Relaxed structures: InAs/In0.3125Al0.6875As0.375Sb0.625 on In0.75Ga0.25As(001)

Each layer is strained to the substrate's lattice, and an alloy is one quasirandom cell.

Bulk InAs, strained in its (001) plane (InAs), relaxed in r2SCAN+rVV10:
{"group": "I-4m2", "cell": {"a": 4.226, "c": 6.211}, "sites": [["As", "2d", 0, 0.5, 0.75], ["In", "2a", 0, 0, 0]]}

Bulk In0.3125Al0.6875As0.375Sb0.625, strained in its (001) plane (11 Al, 6 As, 5 In and 10 Sb atoms), relaxed in r2SCAN+rVV10:
32
Lattice="8.4527 0 0 0 8.4527 0 0 0 12.4131" pbc="T T T"
Al 4.151 0.112 0.812
Al 4.149 4.111 0.813
Al 0.099 0.007 0.918
Al 0.091 4.221 0.921
Sb 6.315 0.022 2.344
As 2.158 0.131 2.274
As 2.163 4.095 2.292
Sb 6.297 4.204 2.373
In 2.224 6.351 3.71
Al 2.141 2.098 3.803
Al 6.197 6.357 3.874
Al 6.334 2.095 3.966
As 0.042 2.103 5.189
As 4.204 2.025 5.276
Sb 8.385 6.336 5.29
As 4.281 6.437 5.362
Al 4.247 0.021 6.766
In 4.251 4.215 6.789
In 8.43 0.121 6.908
In 8.425 4.093 6.894
Sb 2.144 4.277 8.55
Sb 2.24 8.407 8.458
Sb 6.207 0.05 8.577
Sb 6.299 4.178 8.672
Al 2.13 6.367 10.103
In 2.221 2.09 10.204
Al 6.328 6.363 10.158
Al 6.194 2.091 10.272
Sb 4.194 6.341 11.743
Sb 0.04 6.352 11.724
As 4.281 2.109 11.807
Sb 8.383 2.104 11.767

A superlattice of the two layers (18 Al, 35 As, 30 In and 13 Sb atoms), relaxed in r2SCAN:
96
Lattice="8.4528 0 0 0 8.4528 0 0 0 37.2424" pbc="T T T"
In 4.219 0.042 0.626
In 4.219 4.188 0.631
In 0.027 0.102 0.697
In 0.028 4.124 0.702
As 2.142 0.025 2.246
As 6.33 0.038 2.217
As 2.142 4.201 2.25
As 6.33 4.188 2.22
In 2.139 2.113 3.84
In 6.324 2.112 3.833
In 2.12 6.34 3.789
In 6.345 6.34 3.758
As 0.003 2.113 5.379
As 4.233 2.113 5.417
As 4.239 6.34 5.355
As 8.451 6.34 5.351
In 0.003 4.233 6.94
In 0.003 8.447 6.94
In 4.23 4.241 6.954
In 4.23 8.437 6.954
As 2.113 4.231 8.521
As 6.346 4.23 8.515
As 2.113 8.448 8.52
As 6.346 8.449 8.514
In 2.115 2.113 10.093
In 6.341 2.112 10.08
In 2.114 6.34 10.096
In 6.341 6.34 10.084
As 4.236 2.111 11.663
As 8.446 2.112 11.66
As 4.235 6.342 11.659
As 8.447 6.341 11.652
In 4.241 4.23 13.23
In 8.438 4.234 13.222
In 4.24 8.45 13.238
In 8.439 8.446 13.227
As 2.108 4.236 14.765
As 6.344 4.245 14.823
As 2.106 8.443 14.775
As 6.345 8.435 14.831
In 2.091 2.118 16.31
In 2.111 6.334 16.347
In 6.354 2.117 16.371
In 6.341 6.336 16.441
As 4.193 2.116 17.889
As 0.026 2.123 17.952
As 0.049 6.33 18
As 4.177 6.335 17.984
Al 0.099 0.021 19.297
Al 4.128 0.044 19.257
Al 0.094 4.206 19.337
Al 4.127 4.18 19.272
As 2.13 0.116 20.713
As 2.142 4.109 20.749
Sb 6.321 0.029 20.758
Sb 6.301 4.2 20.803
Al 2.134 2.094 22.245
In 2.19 6.355 22.183
Al 6.209 6.362 22.307
Al 6.327 2.092 22.406
As 4.2 2.024 23.735
As 0.035 2.1 23.652
Sb 8.364 6.338 23.78
As 4.285 6.438 23.806
Al 4.247 0.016 25.234
In 4.252 4.219 25.263
In 8.427 0.127 25.397
In 8.421 4.085 25.38
Sb 2.246 8.408 26.949
Sb 2.146 4.276 27.047
Sb 6.197 0.051 27.069
Sb 6.294 4.175 27.171
Al 2.134 6.371 28.611
In 2.224 2.087 28.718
Al 6.324 6.366 28.662
Al 6.188 2.087 28.782
Sb 0.037 6.363 30.237
As 4.285 2.105 30.339
Sb 8.377 2.091 30.288
Sb 4.198 6.344 30.27
Al 4.159 0.112 31.78
Al 4.158 4.111 31.766
Al 0.087 4.223 31.84
Al 0.089 0.003 31.882
As 2.156 0.133 33.242
As 2.147 4.092 33.22
Sb 6.318 4.208 33.332
Sb 6.313 0.017 33.351
In 2.225 6.334 34.663
Al 2.123 2.117 34.77
Al 6.202 6.335 34.886
Al 6.355 2.117 34.961
As 0.058 2.115 36.226
As 4.192 2.118 36.217
As 4.256 6.338 36.344
Sb 8.416 6.337 36.291
